Relaxed structures: Fd-3m Co3O4(110) on P42/mnm SnO2(100)

1 cell of Co3O4(110) on 3 of SnO2(100), with [1-10] along [01-1]; the film is strained by +2.6% and −2.2% in the plane and −0.2% along its normal. The learned potential PET-MAD placed the film on the substrate, for up to three pairs of terminations. DFT then relaxed up to 6 Å on each side of the interface, with the rest of the substrate held and the rest of the film rigid, and the same atoms of each slab alone.

The interface (48 Co, 112 O and 24 Sn atoms), relaxed in r2SCAN+rVV10:
184
Lattice="3.2048 4.7519 0 -6.4097 4.7519 0 0 0 56" pbc="T T F"
O -0.001 1.725 6.762
O -3.206 6.477 6.762
O -0.001 6.477 6.762
Sn -1.603 2.321 7.797
Sn -4.808 7.073 7.797
Sn -1.603 7.073 7.797
O -3.205 3.425 8.656
O 0 3.425 8.656
O -3.205 8.177 8.656
O -4.809 5.725 9.314
O -1.604 5.725 9.314
O 1.601 5.725 9.314
Sn -0.001 0.005 10.198
Sn -3.206 4.757 10.198
Sn -0.001 4.757 10.198
O -4.809 3.822 11.106
O -1.604 3.822 11.106
O 1.601 3.822 11.106
O 0 1.451 11.657
O -3.205 6.203 11.657
O 0 6.203 11.657
Sn -1.602 2.376 12.57
Sn 1.602 2.376 12.57
Sn -1.602 7.128 12.57
O -3.205 3.299 13.494
O 0 3.3 13.494
O -3.205 8.052 13.494
O -4.807 5.676 14.023
O -1.602 5.676 14.023
O 1.602 5.676 14.023
Sn 0 0 14.946
Sn -3.205 4.752 14.946
Sn 0 4.752 14.946
O -4.807 3.828 15.87
O -1.602 3.828 15.87
O 1.602 3.828 15.87
O 0 1.452 16.399
O -3.205 6.204 16.399
O 0 6.204 16.399
Sn -1.602 2.376 17.322
Sn 1.602 2.376 17.322
Sn -1.602 7.128 17.322
O -3.205 3.299 18.246
O 0 3.3 18.246
O -3.205 8.052 18.246
O -4.807 5.676 18.775
O -1.602 5.676 18.775
O 1.602 5.676 18.775
Sn 0 0 19.698
Sn -3.205 4.752 19.698
Sn 0 4.752 19.698
O -4.82 3.789 20.557
O -1.593 3.792 20.564
O 1.604 3.823 20.617
O 0.039 1.418 21.205
O -3.263 6.145 21.234
O 0.016 6.167 21.165
Sn -1.61 7.12 21.997
Sn -1.563 2.357 22.065
Sn 1.55 2.451 22.157
O -3.172 3.381 22.76
O -3.199 8.111 22.909
O -0.068 3.443 22.982
O -1.588 5.791 23.546
O 1.648 5.836 23.691
O -4.855 5.834 23.767
Sn -3.184 4.728 24.203
Sn -3.265 9.325 24.532
Sn -0.03 4.896 24.624
O -4.635 3.555 24.887
O 1.461 3.773 25.254
O -1.828 4.253 25.621
O -0.054 6.244 26.214
Co -1.466 7.514 26.496
O -2.91 8.715 26.68
Co -2.097 4.543 27.579
Co 1.015 5.713 27.697
O -3.919 3.901 27.83
O -2.265 6.477 27.838
O -0.421 1.571 27.861
Co -5.432 5.159 27.931
Co -3.874 7.601 27.872
O 1.042 3.837 27.971
O -4.702 6.425 29.082
Co 0.168 2.785 29.18
Co -1.39 7.496 29.221
O -2.879 8.625 29.178
O -1.358 3.902 29.304
O 0.128 6.368 29.338
O -0.606 1.766 30.619
Co -2.212 2.756 30.601
O -3.815 3.744 30.623
O 0.817 3.872 30.627
Co -0.608 5.129 30.601
Co -3.813 5.684 30.622
O -2.035 6.388 30.616
Co 2.578 4.603 30.658
O -1.328 3.878 31.883
O 0.109 6.377 31.883
Co 0.192 2.751 32.029
Co -1.411 7.503 32.029
O -4.698 6.377 32.174
O -2.931 8.63 32.174
O -0.444 1.625 33.444
O 0.993 3.756 33.444
O -3.979 3.878 33.444
Co -2.212 4.533 33.444
Co -5.417 5.127 33.444
Co 0.993 5.721 33.444
O -2.212 6.499 33.444
Co -3.814 7.503 33.444
O -4.698 6.377 34.713
O -2.931 8.63 34.713
Co 0.192 2.751 34.859
Co -1.411 7.503 34.859
O -1.328 3.878 35.005
O 0.109 6.377 35.005
O -0.61 1.747 36.274
Co -2.212 2.751 36.274
O -3.814 3.756 36.274
O 0.828 3.878 36.274
Co 2.595 4.533 36.274
Co -0.61 5.127 36.274
Co -3.814 5.721 36.274
O -2.047 6.377 36.274
O -1.328 3.878 37.544
O 0.109 6.377 37.544
Co 0.192 2.751 37.689
Co -1.411 7.503 37.689
O -4.698 6.377 37.835
O -2.931 8.63 37.835
O -0.444 1.625 39.105
O 0.993 3.756 39.105
O -3.979 3.878 39.105
Co -2.212 4.533 39.105
Co -5.417 5.127 39.105
Co 0.993 5.721 39.105
O -2.212 6.499 39.105
Co -3.814 7.503 39.105
O -4.698 6.377 40.374
O -2.931 8.63 40.374
Co 0.192 2.751 40.52
Co -1.411 7.503 40.52
O -1.328 3.878 40.666
O 0.109 6.377 40.666
O -0.61 1.747 41.935
Co -2.212 2.751 41.935
O -3.814 3.756 41.935
O 0.828 3.878 41.935
Co 2.595 4.533 41.935
Co -0.61 5.127 41.935
Co -3.814 5.721 41.935
O -2.047 6.377 41.935
O -1.328 3.878 43.204
O 0.109 6.377 43.204
Co 0.192 2.751 43.35
Co -1.411 7.503 43.35
O -4.698 6.377 43.496
O -2.931 8.63 43.496
O -0.444 1.625 44.765
O 0.993 3.756 44.765
O -3.979 3.878 44.765
Co -2.212 4.533 44.765
Co -5.417 5.127 44.765
Co 0.993 5.721 44.765
O -2.212 6.499 44.765
Co -3.814 7.503 44.765
O -4.698 6.377 46.035
O -2.931 8.63 46.035
Co 0.192 2.751 46.181
Co -1.411 7.503 46.181
O -1.328 3.878 46.326
O 0.109 6.377 46.326
O -0.61 1.747 47.596
Co -2.212 2.751 47.596
O -3.814 3.756 47.596
O 0.828 3.878 47.596
Co 2.595 4.533 47.596
Co -0.61 5.127 47.596
Co -3.814 5.721 47.596
O -2.047 6.377 47.596
O -1.328 3.878 48.865
Co 0.192 2.751 49.011
O -4.698 6.377 49.157

The strained slab of Fd-3m Co3O4(110) alone (48 Co and 64 O atoms), relaxed in r2SCAN+rVV10:
112
Lattice="3.2048 4.7519 0 -6.4097 4.7519 0 0 0 36" pbc="T T F"
O -0.111 6.34 6.594
Co -1.415 7.436 6.795
O -2.957 8.575 6.87
Co 0.926 5.631 7.933
O -3.985 3.866 8.149
Co -5.537 5.054 8.146
O -2.308 6.472 8.123
Co -3.897 7.559 8.136
O -0.521 1.472 8.165
O 0.965 3.734 8.156
Co -2.279 4.611 8.253
O -4.751 6.326 9.323
Co 0.13 2.685 9.456
Co -1.442 7.435 9.541
O -2.946 8.559 9.454
O 0.077 6.296 9.648
O -1.373 3.798 9.668
O -0.635 1.688 10.928
Co -2.248 2.67 10.926
O -3.852 3.673 10.934
O 0.789 3.791 10.924
Co -0.64 5.053 10.925
Co -3.888 5.627 10.902
O -2.088 6.309 10.925
Co 2.542 4.528 10.96
O -1.364 3.802 12.193
O 0.073 6.3 12.193
Co 0.156 2.675 12.339
Co -1.447 7.427 12.339
O -4.734 6.3 12.485
O -2.967 8.554 12.485
O -0.48 1.548 13.754
O 0.957 3.679 13.754
O -4.015 3.802 13.754
Co -2.248 4.457 13.754
Co -5.453 5.051 13.754
Co 0.957 5.645 13.754
O -2.248 6.422 13.754
Co -3.85 7.427 13.754
O -4.734 6.3 15.024
O -2.967 8.554 15.024
Co 0.156 2.675 15.17
Co -1.447 7.427 15.17
O -1.364 3.802 15.315
O 0.073 6.3 15.315
O -0.646 1.67 16.585
Co -2.248 2.675 16.585
O -3.85 3.679 16.585
O 0.792 3.802 16.585
Co 2.559 4.457 16.585
Co -0.645 5.051 16.585
Co -3.85 5.645 16.585
O -2.083 6.3 16.585
O -1.364 3.802 17.854
O 0.073 6.3 17.854
Co 0.156 2.675 18
Co -1.447 7.427 18
O -4.734 6.3 18.146
O -2.967 8.554 18.146
O -0.48 1.548 19.415
O 0.957 3.679 19.415
O -4.015 3.802 19.415
Co -2.248 4.457 19.415
Co -5.453 5.051 19.415
Co 0.957 5.645 19.415
O -2.248 6.422 19.415
Co -3.85 7.427 19.415
O -4.734 6.3 20.685
O -2.967 8.554 20.685
Co 0.156 2.675 20.83
Co -1.447 7.427 20.83
O -1.364 3.802 20.976
O 0.073 6.3 20.976
O -0.646 1.67 22.246
Co -2.248 2.675 22.246
O -3.85 3.679 22.246
O 0.792 3.802 22.246
Co 2.559 4.457 22.246
Co -0.645 5.051 22.246
Co -3.85 5.645 22.246
O -2.083 6.3 22.246
O -1.364 3.802 23.515
O 0.073 6.3 23.515
Co 0.156 2.675 23.661
Co -1.447 7.427 23.661
O -4.734 6.3 23.807
O -2.967 8.554 23.807
O -0.48 1.548 25.076
O 0.957 3.679 25.076
O -4.015 3.802 25.076
Co -2.248 4.457 25.076
Co -5.453 5.051 25.076
Co 0.957 5.645 25.076
O -2.248 6.422 25.076
Co -3.85 7.427 25.076
O -4.734 6.3 26.345
O -2.967 8.554 26.345
Co 0.156 2.675 26.491
Co -1.447 7.427 26.491
O -1.364 3.802 26.637
O 0.073 6.3 26.637
O -0.646 1.67 27.906
Co -2.248 2.675 27.906
O -3.85 3.679 27.906
O 0.792 3.802 27.906
Co 2.559 4.457 27.906
Co -0.645 5.051 27.906
Co -3.85 5.645 27.906
O -2.083 6.3 27.906
O -1.364 3.802 29.176
Co 0.156 2.675 29.322
O -4.734 6.3 29.467
